Relaxed crystal structures

Sr4SiI4 (P21/m), relaxed in r2SCAN+rVV10:
{"group": "P2_1/m", "cell": {"a": 14.06, "b": 4.682, "c": 13.864, "beta": 107.6}, "sites": [["Sr", "2e", 0.779, 0.25, 0.0918], ["Sr", "2e", 0.6406, 0.25, 0.6363], ["Sr", "2e", 0.1499, 0.25, 0.1394], ["Sr", "2e", 0.4334, 0.25, 0.132], ["Si", "2e", 0.7094, 0.25, 0.8706], ["I", "2e", 0.0419, 0.25, 0.8692], ["I", "2e", 0.3759, 0.25, 0.8652], ["I", "2e", 0.2039, 0.25, 0.39], ["I", "2e", 0.5387, 0.25, 0.3823]]}

Sr4SiI4 (C2/m), relaxed in r2SCAN+rVV10:
{"group": "C2/m", "cell": {"a": 24.842, "b": 4.7, "c": 12.943, "beta": 103.86}, "sites": [["Sr", "4i", 0.3938, 0, 0.9675], ["Sr", "4i", 0.3895, 0, 0.4353], ["Sr", "4i", 0.98, 0, 0.2414], ["Sr", "4i", 0.8124, 0, 0.1673], ["Si", "4i", 0.396, 0, 0.2002], ["I", "2a", 0, 0, 0], ["I", "2c", 0, 0, 0.5], ["I", "4i", 0.5873, 0, 0.2879], ["I", "4i", 0.7972, 0, 0.8886], ["I", "4i", 0.7982, 0, 0.418]]}

BaSr3SiI4 (C2/m), relaxed in r2SCAN+rVV10:
{"group": "C2/m", "cell": {"a": 24.547, "b": 4.743, "c": 13.195, "beta": 102.53}, "sites": [["Sr", "4i", 0.3953, 0, 0.9736], ["Ba", "4i", 0.3809, 0, 0.4399], ["Sr", "4i", 0.9788, 0, 0.242], ["Sr", "4i", 0.8104, 0, 0.1623], ["Si", "4i", 0.3944, 0, 0.2023], ["I", "2a", 0, 0, 0], ["I", "2c", 0, 0, 0.5], ["I", "4i", 0.5858, 0, 0.2763], ["I", "4i", 0.7995, 0, 0.8955], ["I", "4i", 0.7794, 0, 0.3935]]}

Sr3CaSiI4 (C2/m), relaxed in r2SCAN+rVV10:
{"group": "C2/m", "cell": {"a": 24.95, "b": 4.614, "c": 12.715, "beta": 103.76}, "sites": [["Sr", "4i", 0.3949, 0, 0.9645], ["Sr", "4i", 0.3921, 0, 0.4395], ["Ca", "4i", 0.9744, 0, 0.2385], ["Sr", "4i", 0.8133, 0, 0.1681], ["Si", "4i", 0.3979, 0, 0.2009], ["I", "2a", 0, 0, 0], ["I", "2c", 0, 0, 0.5], ["I", "4i", 0.5786, 0, 0.2845], ["I", "4i", 0.7968, 0, 0.8847], ["I", "4i", 0.7997, 0, 0.4228]]}

Sr4SiI4 (C2/m), relaxed in r2SCAN:
{"group": "C2/m", "cell": {"a": 25.327, "b": 4.738, "c": 13.024, "beta": 103.67}, "sites": [["Sr", "4i", 0.3933, 0, 0.968], ["Sr", "4i", 0.3908, 0, 0.4353], ["Sr", "4i", 0.9781, 0, 0.2402], ["Sr", "4i", 0.8136, 0, 0.1689], ["Si", "4i", 0.3956, 0, 0.2001], ["I", "2a", 0, 0, 0], ["I", "2c", 0, 0, 0.5], ["I", "4i", 0.5838, 0, 0.2856], ["I", "4i", 0.7974, 0, 0.8915], ["I", "4i", 0.8018, 0, 0.4207]]}

BaSr3SiI4 (C2/m), relaxed in r2SCAN:
{"group": "C2/m", "cell": {"a": 25.755, "b": 4.81, "c": 12.98, "beta": 100.49}, "sites": [["Sr", "4i", 0.3961, 0, 0.9778], ["Sr", "4i", 0.3957, 0, 0.4501], ["Sr", "4i", 0.9748, 0, 0.2406], ["Ba", "4i", 0.8078, 0, 0.1868], ["Si", "4i", 0.3945, 0, 0.2102], ["I", "2a", 0, 0, 0], ["I", "2c", 0, 0, 0.5], ["I", "4i", 0.5766, 0, 0.2745], ["I", "4i", 0.8056, 0, 0.9004], ["I", "4i", 0.8126, 0, 0.4602]]}

Sr3CaSiI4 (C2/m), relaxed in r2SCAN+rVV10:
{"group": "C2/m", "cell": {"a": 24.41, "b": 4.623, "c": 12.939, "beta": 104.55}, "sites": [["Sr", "4i", 0.3906, 0, 0.9648], ["Sr", "4i", 0.3858, 0, 0.4307], ["Sr", "4i", 0.9813, 0, 0.242], ["Ca", "4i", 0.8171, 0, 0.1657], ["Si", "4i", 0.3947, 0, 0.1983], ["I", "2a", 0, 0, 0], ["I", "2c", 0, 0, 0.5], ["I", "4i", 0.5915, 0, 0.2919], ["I", "4i", 0.7916, 0, 0.8942], ["I", "4i", 0.7906, 0, 0.3981]]}

Sr4SiI3Br (C2/m), relaxed in r2SCAN:
{"group": "C2/m", "cell": {"a": 25.543, "b": 4.718, "c": 12.601, "beta": 103.24}, "sites": [["Sr", "4i", 0.3931, 0, 0.9581], ["Sr", "4i", 0.3929, 0, 0.4461], ["Sr", "4i", 0.9764, 0, 0.2387], ["Sr", "4i", 0.8138, 0, 0.1711], ["Si", "4i", 0.3945, 0, 0.1994], ["I", "2a", 0, 0, 0], ["I", "2c", 0, 0, 0.5], ["Br", "4i", 0.5727, 0, 0.28], ["I", "4i", 0.7975, 0, 0.8818], ["I", "4i", 0.8054, 0, 0.4355]]}

Sr4SiIBr3 (C2/m), relaxed in r2SCAN:
{"group": "C2/m", "cell": {"a": 23.385, "b": 4.627, "c": 12.839, "beta": 102.69}, "sites": [["Sr", "4i", 0.3949, 0, 0.9749], ["Sr", "4i", 0.3881, 0, 0.4401], ["Sr", "4i", 0.9845, 0, 0.2461], ["Sr", "4i", 0.8061, 0, 0.1744], ["Si", "4i", 0.3959, 0, 0.2062], ["Br", "2a", 0, 0, 0], ["Br", "2c", 0, 0, 0.5], ["I", "4i", 0.5977, 0, 0.2873], ["Br", "4i", 0.8014, 0, 0.9122], ["Br", "4i", 0.8029, 0, 0.4171]]}

Sr4SiI3Br (C2/m), relaxed in r2SCAN:
{"group": "C2/m", "cell": {"a": 24.737, "b": 4.7, "c": 12.854, "beta": 103.81}, "sites": [["Sr", "4i", 0.3986, 0, 0.97], ["Sr", "4i", 0.3962, 0, 0.4386], ["Sr", "4i", 0.9831, 0, 0.243], ["Sr", "4i", 0.8144, 0, 0.1701], ["Si", "4i", 0.3991, 0, 0.2022], ["Br", "2a", 0, 0, 0], ["Br", "2c", 0, 0, 0.5], ["I", "4i", 0.5889, 0, 0.2878], ["I", "4i", 0.799, 0, 0.8912], ["I", "4i", 0.8042, 0, 0.4247]]}

Sr4SiI2Br2 (C2/m), relaxed in r2SCAN+rVV10:
{"group": "C2/m", "cell": {"a": 23.397, "b": 4.626, "c": 12.937, "beta": 101.66}, "sites": [["Sr", "4i", 0.3894, 0, 0.9765], ["Sr", "4i", 0.3807, 0, 0.4407], ["Sr", "4i", 0.9807, 0, 0.2445], ["Sr", "4i", 0.8032, 0, 0.1774], ["Si", "4i", 0.3921, 0, 0.2079], ["I", "2a", 0, 0, 0], ["I", "2c", 0, 0, 0.5], ["I", "4i", 0.5954, 0, 0.2837], ["Br", "4i", 0.7994, 0, 0.9143], ["Br", "4i", 0.796, 0, 0.4165]]}
